Relaxed crystal structures

BiFeO (C2/m), relaxed in r2SCAN:
{"group": "C2/m", "cell": {"a": 5.954, "b": 3.29, "c": 11.144, "beta": 95.49}, "sites": [["Bi", "4i", 0.0233, 0, 0.1486], ["Fe", "4i", 0.3666, 0, 0.6127], ["O", "4i", 0.324, 0, 0.4121]]}

Ba2LaFe3O9 (P-3m1), relaxed in r2SCAN:
{"group": "P-3m1", "cell": {"a": 5.554, "c": 6.798}, "sites": [["Ba", "2d", "1/3", "2/3", 0.3363], ["La", "1a", 0, 0, 0], ["Fe", "1b", 0, 0, 0.5], ["Fe", "2d", "1/3", "2/3", 0.8316], ["O", "3e", 0.5, 0, 0], ["O", "6i", 0.1645, 0.8355, 0.6808]]}

Ba2YFe3O8 (P4/mmm), relaxed in r2SCAN:
{"group": "P4/mmm", "cell": {"a": 3.915, "c": 11.773}, "sites": [["Ba", "2g", 0, 0, 0.3363], ["Y", "1a", 0, 0, 0], ["Fe", "1d", 0.5, 0.5, 0.5], ["Fe", "2h", 0.5, 0.5, 0.1591], ["O", "2e", 0, 0.5, 0.5], ["O", "2h", 0.5, 0.5, 0.3148], ["O", "4i", 0, 0.5, 0.1181]]}

Ba2LaFe3O9 (P4/mmm), relaxed in r2SCAN:
{"group": "P4/mmm", "cell": {"a": 3.914, "c": 11.918}, "sites": [["La", "1a", 0, 0, 0], ["Ba", "2g", 0, 0, 0.3324], ["Fe", "2h", 0.5, 0.5, 0.1638], ["Fe", "1d", 0.5, 0.5, 0.5], ["O", "1c", 0.5, 0.5, 0], ["O", "4i", 0, 0.5, 0.1495], ["O", "2h", 0.5, 0.5, 0.3198], ["O", "2e", 0, 0.5, 0.5]]}
